Relaxed point defects in SrBa3Sb2Ga2O12 (P63mc)

Each is one defect in a periodic cell, named by the atoms that it adds and removes. Nearby atoms may have rearranged, and its site needn't be the most stable one. Unless it was free, the lattice is the bulk crystal's, which may come from another functional.

K in place of one Ba atom (Ba17Ga12KO72Sb12Sr6, charge -1), loosely relaxed in r2SCAN:
120
Lattice="8.5677 4.9466 0 0 9.8932 0 0 0 18.7085" pbc="T T T"
Sr 2.855 4.945 -0.001
Sb 0 6.595 1.1
Sb 5.71 6.594 1.099
Sb 2.857 11.54 1.1
O 2.86 3.287 2.236
O 1.426 5.777 2.23
O 4.295 5.774 2.244
O 7.134 5.77 2.231
O 5.708 8.233 2.237
O 1.439 10.716 2.235
O 4.277 10.719 2.239
O 7.147 10.722 2.236
O 8.567 13.179 2.244
Ba 0.004 3.298 2.543
Ba 2.855 8.241 2.53
Ba 5.71 13.187 2.533
Ga 2.861 4.947 3.29
Ga 0.001 9.887 3.292
Ga 5.708 9.894 3.292
O 0.002 1.495 4.654
Ba 2.843 1.659 4.715
O 1.561 4.2 4.655
O 4.162 4.192 4.683
O 2.858 6.453 4.684
Ba 0.001 6.578 4.715
Ba 5.727 6.599 4.72
O 1.306 9.137 4.683
O 4.404 9.138 4.686
O 7.007 9.142 4.653
O 5.713 11.399 4.685
O 7.261 14.083 4.685
Sb 0 0.023 6.002
Sb 2.838 4.933 6.003
Sb 5.734 9.88 6.003
K 0.002 3.297 6.928
Ba 5.711 3.297 6.929
Ba 2.857 8.243 6.93
O 2.885 3.307 7.107
O 7.141 5.739 7.115
O 1.459 5.792 7.112
O 4.28 5.763 7.086
O 0.001 8.253 7.085
O 5.682 8.254 7.108
O 1.438 10.681 7.104
O 4.298 10.713 7.093
O 7.12 10.735 7.104
Ga 2.838 1.658 8.245
Ga 0.002 6.576 8.245
Ga 5.73 6.604 8.247
Sr 0.004 0.008 9.315
Sr 2.851 4.938 9.317
O 4.261 7.398 9.349
Sr 5.726 9.885 9.314
O 7.137 12.382 9.346
O 1.436 2.45 9.39
O 5.69 4.944 9.357
O -0.001 4.97 9.393
O 1.413 7.449 9.355
O 7.109 7.418 9.4
O 2.88 9.888 9.354
O 4.286 12.364 9.357
Sb -0.001 3.299 10.43
Sb 5.712 3.297 10.441
Sb 2.855 8.243 10.442
O 1.419 4.108 11.606
O 4.3 4.109 11.609
O 7.128 4.117 11.599
O 2.848 6.609 11.602
O 8.566 6.614 11.61
O 1.447 9.07 11.603
O 4.278 9.051 11.6
O 7.162 9.061 11.616
O 5.716 11.555 11.6
Ba 2.853 1.65 11.828
Ba 0.001 6.589 11.825
Ba 5.715 6.597 11.828
Ga 0 0.004 12.625
Ga 2.853 4.943 12.626
Ga 5.715 9.89 12.625
O 1.307 0.756 14.038
Ba 0.001 3.297 14.011
Ba 5.712 3.298 14.021
O 2.856 3.435 14.04
O 1.548 5.7 14.039
O 4.16 5.702 14.036
O 7.259 5.7 14.038
Ba 2.856 8.244 14.019
O 0 8.385 14.034
O 5.712 8.384 14.04
O 4.407 10.645 14.036
O 7.018 10.65 14.039
Sb 0 -0.001 15.345
Sb 2.856 4.945 15.347
Sb 5.713 9.892 15.348
Ba 2.856 1.648 16.289
Ba 0 6.594 16.289
Ba 5.712 6.594 16.289
O 0 1.636 16.454
O 1.439 4.126 16.455
O 4.278 4.125 16.451
O 2.855 6.585 16.452
O 1.421 9.073 16.45
O 4.293 9.072 16.452
O 7.132 9.073 16.454
O 5.711 11.531 16.453
O 7.15 14.018 16.452
Ga 0 3.296 17.62
Ga 5.712 3.297 17.62
Ga 2.854 8.244 17.619
Sr 0.001 0 18.706
O 1.435 2.466 18.701
O 5.707 4.955 18.699
O 1.414 7.422 18.699
O 4.286 7.41 18.702
O 7.128 7.416 18.7
O 2.86 9.902 18.7
Sr 5.712 9.892 18.707
O 8.567 9.904 18.698
O 4.276 12.359 18.7
O 7.147 12.364 18.703

K in place of one Ba atom (Ba17Ga12KO72Sb12Sr6, charge +1), loosely relaxed in r2SCAN:
120
Lattice="8.5677 4.9466 0 0 9.8932 0 0 0 18.7085" pbc="T T T"
O 4.265 2.504 0.027
O 1.444 2.56 0.044
Sr 2.843 4.932 0.001
O 4.308 7.461 0.029
O 7.128 7.497 0.042
Sr 5.731 9.875 0.002
Sr 0.002 9.887 0.123
Sb 2.85 1.649 1.116
Sb 0.002 6.611 1.097
Sb 5.72 6.595 1.113
O 4.295 5.735 2.216
O 7.146 5.749 2.231
O 1.435 5.758 2.205
O 1.423 10.7 2.235
O 4.274 10.675 2.212
O 7.136 10.71 2.209
O 2.867 3.237 2.309
O 0.005 8.203 2.282
O 5.711 8.183 2.308
Ba 0.003 3.3 2.522
Ba 2.86 8.228 2.525
Ba 5.71 13.174 2.525
Ga 2.862 4.932 3.285
Ga 0.002 9.879 3.303
Ga 5.71 9.878 3.283
O 0 1.5 4.697
O 1.551 4.201 4.67
O 4.172 4.195 4.681
O 2.864 6.456 4.695
Ba -0.001 6.576 4.679
Ba 5.711 6.579 4.687
O 1.309 9.132 4.681
O 4.4 9.141 4.676
O 7.02 9.149 4.676
O 5.706 11.399 4.695
Ba 2.853 11.527 4.686
O 7.262 14.078 4.675
Sb 2.86 4.93 5.994
Sb 5.706 9.876 5.996
Sb 8.566 14.816 5.991
Ba 2.857 8.221 6.92
Ba 8.566 8.23 6.912
Ba 5.707 13.166 6.919
O 2.853 3.248 7.031
O 5.704 8.193 7.031
O 1.445 5.728 7.124
O 4.267 5.712 7.145
O 7.153 5.719 7.119
O 1.404 10.665 7.13
O 4.288 10.662 7.132
O 7.112 10.673 7.138
O 8.562 13.145 7.057
Ga 5.716 6.589 8.249
Ga 2.852 11.537 8.249
Ga 0 6.581 8.262
O 4.282 2.549 9.303
O 1.44 2.572 9.298
Sr 2.832 4.912 9.344
O 1.418 7.504 9.343
O 4.301 7.493 9.322
O 7.14 7.52 9.28
Sr 5.73 9.858 9.343
Sr 8.567 14.812 9.252
O 0.013 4.999 9.418
O 5.765 4.996 9.436
O 2.825 9.944 9.436
O 7.166 12.447 9.364
Sb 5.698 3.291 10.444
Sb 2.868 8.238 10.444
Sb 8.566 8.233 10.446
O 8.561 6.445 11.389
O 2.875 6.552 11.537
O 5.678 11.498 11.538
O 1.411 4.067 11.609
O 4.282 4.076 11.608
O 4.266 9.021 11.629
O 7.138 9.018 11.59
O 1.504 8.994 11.713
O 7.044 13.94 11.733
Ba 2.838 1.667 11.8
Ba 5.723 6.615 11.799
Ba 8.564 11.464 11.838
Ga 8.562 14.743 12.443
Ga 2.849 4.915 12.632
Ga 5.71 9.861 12.634
O 0.789 1.148 13.986
O 2.87 3.441 14.037
O 1.619 5.764 14.032
O 7.777 6.089 13.987
Ba 2.932 8.154 14.025
O 5.693 8.388 14.036
O 0.005 8.571 14.002
K 8.566 8.555 14.033
O 6.949 10.71 14.028
Ba 5.634 13.101 14.025
O 4.246 5.677 14.065
O 4.321 10.632 14.072
Sb 2.87 4.931 15.355
Sb 5.698 9.876 15.354
Sb 0.001 9.828 15.5
Ba 2.86 1.684 16.345
O 7.048 4.076 16.321
Ba 0.002 6.511 16.285
Ba 5.709 6.632 16.345
O 1.517 9.016 16.325
O 1.444 4.116 16.465
O 4.277 4.093 16.466
O 2.88 6.548 16.494
O 4.291 9.047 16.469
O 7.124 9.056 16.463
O 5.7 11.492 16.497
O 0.005 1.481 16.637
Ga 0.001 3.324 17.628
Ga 5.681 3.284 17.645
Ga 2.888 8.233 17.645
O 5.76 5.003 18.648
O 2.793 9.952 18.649
O 1.401 7.486 18.691
O 8.561 9.969 18.653
O 7.175 12.446 18.692

K in place of one Ba atom (Ba17Ga12KO72Sb12Sr6, charge +3), loosely relaxed in r2SCAN:
120
Lattice="8.5677 4.9466 0 0 9.8932 0 0 0 18.7085" pbc="T T T"
O 5.69 4.938 0.001
O 1.423 7.423 0.028
O 2.879 9.895 0.003
O 4.311 12.313 0.038
Sb 2.804 1.66 1.079
Sb 5.706 6.597 1.088
Sb 8.545 11.506 1.082
O 1.383 0.806 2.182
K 0.017 3.297 2.184
O 2.856 3.281 2.237
O 4.255 5.77 2.231
O 5.672 8.238 2.227
O 7.101 10.695 2.205
O 7.073 5.736 2.253
O 1.385 5.791 2.251
O 4.164 10.742 2.324
O 8.538 13.123 2.283
Ba 5.679 3.296 2.409
Ba 2.823 8.227 2.409
Ga 5.634 9.905 3.124
Ga 8.532 4.929 3.164
Ga 2.767 4.923 3.254
Ba 2.826 1.732 4.635
Ba 5.561 6.496 4.622
Ba 0.064 6.627 4.641
O 4.681 9.029 4.648
O 1.253 9.404 4.64
O 5.974 11.176 4.608
O 1.531 4.208 4.72
O 4.123 4.164 4.701
O 7.285 4.341 4.668
O 2.827 6.472 4.694
O 8.537 6.748 4.661
O 7.784 7.919 4.671
Sb 2.837 4.968 6.028
Sb 8.543 4.976 6.06
Sb 5.645 9.93 6.096
Ba 5.698 3.338 6.991
Ba 2.839 8.254 6.988
O 7.156 10.695 7.029
O 4.212 10.797 7.005
O 1.394 0.863 7.105
O 1.423 5.81 7.129
O 4.27 5.801 7.096
O 7.122 5.815 7.091
O 0.001 8.261 7.068
O 5.725 8.308 7.14
Ba 0.052 3.331 7.176
O 2.855 3.35 7.16
Ga 2.848 1.694 8.324
Ga 0.032 6.621 8.314
Ga 5.706 6.605 8.308
O 5.699 4.928 9.325
O 2.876 9.892 9.314
O 7.137 12.376 9.322
Sr 0.01 0.024 9.416
O 1.436 2.484 9.418
Sr 2.88 4.978 9.399
O 4.279 7.438 9.352
O 7.16 7.407 9.394
O 1.446 7.459 9.357
Sr 5.729 9.91 9.44
O 8.548 9.902 9.385
O 4.331 12.337 9.352
Sb 0.001 3.317 10.512
Sb 5.722 3.31 10.464
Sb 2.866 8.274 10.468
O 0.009 1.689 11.644
O 1.417 4.148 11.622
O 4.292 4.137 11.587
O 7.145 4.143 11.575
O 2.868 6.637 11.608
O 1.444 9.104 11.591
O 4.286 9.099 11.585
O 7.14 9.083 11.619
O 5.739 11.577 11.611
Ba 2.864 1.674 11.889
Ba 0.009 6.619 11.884
Ba 5.712 6.612 11.885
Ga 2.855 4.975 12.643
Ga 8.565 4.972 12.643
Ga 5.707 9.92 12.65
Ba 5.703 3.311 14.039
O 2.871 3.452 14.033
O 1.563 5.716 14.034
O 7.267 5.701 14.031
Ba 2.847 8.256 14.04
O 0.012 8.398 14.027
O 5.712 8.397 14.035
O 4.415 10.658 14.032
O 4.169 5.694 14.053
Ba 8.557 8.257 14.058
O 1.313 10.64 14.054
O 7.019 10.645 14.055
Sb 2.844 4.948 15.359
Sb 8.557 4.947 15.356
Sb 5.698 9.894 15.358
Ba 2.845 1.648 16.283
Ba 5.697 6.592 16.289
Ba 8.555 11.542 16.285
O 1.4 4.125 16.414
O 7.122 4.128 16.437
O 8.55 6.585 16.447
O 4.263 9.074 16.438
O 4.239 4.117 16.479
O 2.833 6.582 16.464
O 1.391 9.071 16.474
O 7.095 9.068 16.467
O 5.696 11.532 16.463
Ga 5.692 3.288 17.611
Ga 2.835 8.24 17.609
Ga 8.554 8.236 17.608
O 1.48 2.488 18.617
O 0.006 4.979 18.632
Sr 2.821 4.941 18.7
Sr 8.537 4.946 18.67
O 4.288 7.419 18.694
O 7.119 7.366 18.664
Sr 5.704 9.867 18.659
O 7.16 12.395 18.703

K in place of one Ba atom (Ba17Ga12KO72Sb12Sr6, atomic moments summing to 0.9 μB), loosely relaxed in r2SCAN:
120
Lattice="8.5677 4.9466 0 0 9.8932 0 0 0 18.7085" pbc="T T T"
O 1.448 2.483 0.005
Sr 2.865 4.936 -0.001
O 4.305 7.432 0.001
Sr 0.009 9.887 -0.002
O 8.554 9.893 0.001
O 7.161 12.379 0.001
Sb 0.008 6.59 1.09
Sb 5.72 6.59 1.09
Sb 2.861 11.536 1.092
O 1.441 0.832 2.246
O 2.878 3.281 2.241
O 1.425 5.768 2.237
O 4.298 5.781 2.243
O 7.134 5.762 2.236
O 0.02 8.229 2.239
O 5.731 8.227 2.241
O 4.278 10.712 2.236
O 7.152 10.73 2.245
Ba 0.007 3.295 2.495
Ba 2.862 8.239 2.506
Ba 5.72 13.185 2.507
Ga 2.863 4.938 3.278
Ga 0.008 9.886 3.28
Ga 5.72 9.884 3.278
O 0 1.51 4.686
Ba 2.855 1.651 4.682
O 1.554 4.194 4.672
O 4.164 4.198 4.682
O 2.857 6.457 4.688
Ba -0.001 6.598 4.674
Ba 5.715 6.597 4.683
O 1.308 9.143 4.685
O 4.41 9.138 4.673
O 7.02 9.146 4.682
O 5.711 11.403 4.688
O 7.266 14.083 4.675
Sb 2.853 4.947 5.994
Sb 8.564 4.949 5.995
Sb 5.707 9.893 5.993
Ba 5.703 3.304 6.942
Ba 2.854 8.249 6.942
Ba 8.561 8.243 6.953
O 1.41 0.814 7.109
O 2.85 3.304 7.095
O 1.431 5.764 7.098
O 4.264 5.765 7.109
O 7.141 5.759 7.101
O 5.705 8.251 7.095
O 4.286 10.708 7.1
O 7.119 10.714 7.106
O 8.563 13.196 7.095
Ga 2.843 1.654 8.267
Ga 5.705 6.601 8.268
Ga 8.557 11.544 8.267
O 4.286 2.489 9.344
Sr 2.846 4.944 9.345
Sr 8.557 4.951 9.346
O 1.432 7.431 9.345
O 7.144 7.432 9.34
Sr 5.699 9.892 9.345
O 1.416 2.493 9.35
O 5.709 4.951 9.363
O 4.273 7.441 9.352
O 2.85 9.898 9.361
O 8.563 9.896 9.352
O 7.128 12.387 9.354
Sb 5.702 3.304 10.458
Sb 2.845 8.25 10.456
Sb 8.557 8.251 10.465
O 1.424 4.13 11.572
O 4.285 4.124 11.601
O 2.858 6.613 11.602
O 8.56 6.58 11.554
O 1.424 9.06 11.601
O 4.252 9.066 11.614
O 7.11 9.082 11.55
O 5.694 11.559 11.601
O 7.115 13.999 11.619
Ba 2.831 1.66 11.862
Ba 5.723 6.606 11.87
Ba 8.557 11.519 11.872
Ga 2.822 4.946 12.627
Ga 8.549 4.971 12.626
Ga 5.709 9.889 12.628
Ba 5.705 3.301 14.031
O 2.904 3.447 14.029
O 1.59 5.723 14.034
O 4.183 5.675 14.048
O 7.268 5.667 14.032
Ba 2.851 8.252 14.031
K 8.551 8.252 14.027
O 0.033 8.383 14.042
O 5.701 8.39 14.029
O 1.327 10.601 14.033
O 4.412 10.649 14.048
O 7.009 10.654 14.033
Sb 2.844 4.942 15.358
Sb 8.564 4.96 15.359
Sb 5.722 9.886 15.352
Ba 2.848 1.652 16.285
Ba 0.002 6.573 16.277
Ba 5.732 6.602 16.277
O 2.875 6.587 16.449
O 4.286 9.074 16.449
O 5.72 11.532 16.449
O 7.145 14.012 16.447
O 0.012 1.615 16.491
O 1.454 4.138 16.49
O 4.27 4.121 16.456
O 1.412 9.066 16.455
O 7.101 9.082 16.503
Ga 0.001 3.295 17.593
Ga 2.86 8.241 17.615
Ga 5.715 13.186 17.615
O 5.695 4.947 18.702
O 1.44 7.391 18.7
O 7.153 7.388 18.706
O 2.84 9.893 18.705
Sr 5.717 9.884 18.703
O 4.295 12.338 18.703

K in place of one Ba atom (Ba17Ga12KO72Sb12Sr6, charge +2, atomic moments summing to 0.9 μB), loosely relaxed in r2SCAN:
120
Lattice="8.5677 4.9466 0 0 9.8932 0 0 0 18.7085" pbc="T T T"
O 5.61 4.941 0.001
O 1.45 7.377 0.035
O 4.311 7.496 0.017
O 2.795 9.896 -0.001
O 4.339 12.27 0.049
O 7.179 12.457 0.017
Sb 2.807 1.655 1.071
Sb 5.703 6.591 1.086
Sb 8.547 11.507 1.077
O 1.373 0.829 2.188
K 0.013 3.299 2.152
O 1.376 5.764 2.25
O 4.248 5.791 2.244
O 7.093 10.721 2.212
O 2.882 3.267 2.252
O 7.058 5.702 2.252
O 0.001 8.155 2.307
O 5.709 8.21 2.27
O 4.143 10.708 2.321
Ba 5.675 3.299 2.386
Ba 2.827 8.215 2.381
Ga 5.631 9.904 3.114
Ga 8.54 14.799 3.139
Ga 2.773 4.916 3.248
Ba 2.825 1.728 4.618
Ba 5.558 6.493 4.615
Ba 0.065 6.619 4.634
O 8.503 6.78 4.627
O 7.843 7.952 4.641
O 1.25 9.413 4.642
O 5.956 11.184 4.612
O 4.117 4.17 4.708
O 7.292 4.361 4.676
O 2.817 6.464 4.692
O 4.681 9.028 4.667
O 1.517 4.198 4.752
Sb 2.83 4.968 6.031
Sb 8.546 4.957 6.074
Sb 5.639 9.943 6.105
Ba 5.697 3.345 6.996
Ba 2.841 8.243 6.998
O 7.17 10.708 7.002
O 4.197 10.802 7.001
O 1.392 0.896 7.072
O 1.425 5.809 7.141
O 4.277 5.824 7.074
O 7.125 5.824 7.08
O 0.022 8.254 7.08
O 5.757 8.315 7.141
Ba 0.049 3.337 7.182
O 2.873 3.363 7.184
Ga 2.853 1.693 8.334
Ga 0.033 6.614 8.328
Ga 5.708 6.604 8.318
O 5.662 4.91 9.297
O 4.283 7.462 9.333
O 2.82 9.872 9.285
O 7.135 12.39 9.305
Sr 0.02 0.027 9.436
O 1.434 2.494 9.407
Sr 2.886 4.994 9.407
O 1.46 7.419 9.37
O 7.173 7.376 9.4
O 8.5 9.886 9.37
O 4.35 12.294 9.357
Sr 5.737 9.914 9.465
Sb 0.004 3.313 10.522
Sb 5.726 3.306 10.464
Sb 2.869 8.275 10.471
O 7.153 4.166 11.547
O 0.03 1.688 11.647
O 4.293 4.13 11.574
O 1.428 4.177 11.591
O 2.897 6.642 11.609
O 1.443 9.096 11.585
O 4.292 9.129 11.559
O 7.139 9.075 11.616
O 5.763 11.581 11.615
Ba 2.864 1.675 11.92
Ba 0.015 6.616 11.92
Ba 5.72 6.61 11.919
Ga 0.01 0.017 12.661
Ga 2.869 4.971 12.656
Ga 5.718 9.916 12.668
O 2.848 3.452 14.022
O 1.566 5.725 14.033
O 7.265 5.71 14.032
O 5.687 8.396 14.026
O 4.412 10.669 14.033
O 8.554 13.338 14.021
Ba 5.713 3.305 14.059
O 4.172 5.695 14.05
Ba 2.853 8.25 14.057
Ba 8.565 8.25 14.069
O 1.314 10.638 14.053
O 7.022 10.644 14.054
Sb 2.85 4.946 15.356
Sb 8.557 4.942 15.351
Sb 5.701 9.892 15.354
Ba 2.848 1.646 16.28
Ba 5.698 6.587 16.286
Ba 8.559 11.542 16.277
O 1.398 4.143 16.416
O 7.117 4.141 16.442
O 7.096 9.032 16.449
O 4.261 9.086 16.44
O 0.01 1.628 16.455
O 4.238 4.085 16.469
O 2.868 6.573 16.477
O 1.387 9.042 16.462
O 5.726 11.518 16.473
Ga 5.693 3.287 17.608
Ga 2.837 8.241 17.603
Ga 8.553 8.238 17.598
O 1.501 2.545 18.623
Sr 8.541 4.944 18.637
Sr 5.703 9.867 18.627
O 8.489 9.932 18.623
Sr 2.836 4.944 18.68
O 7.136 7.329 18.666
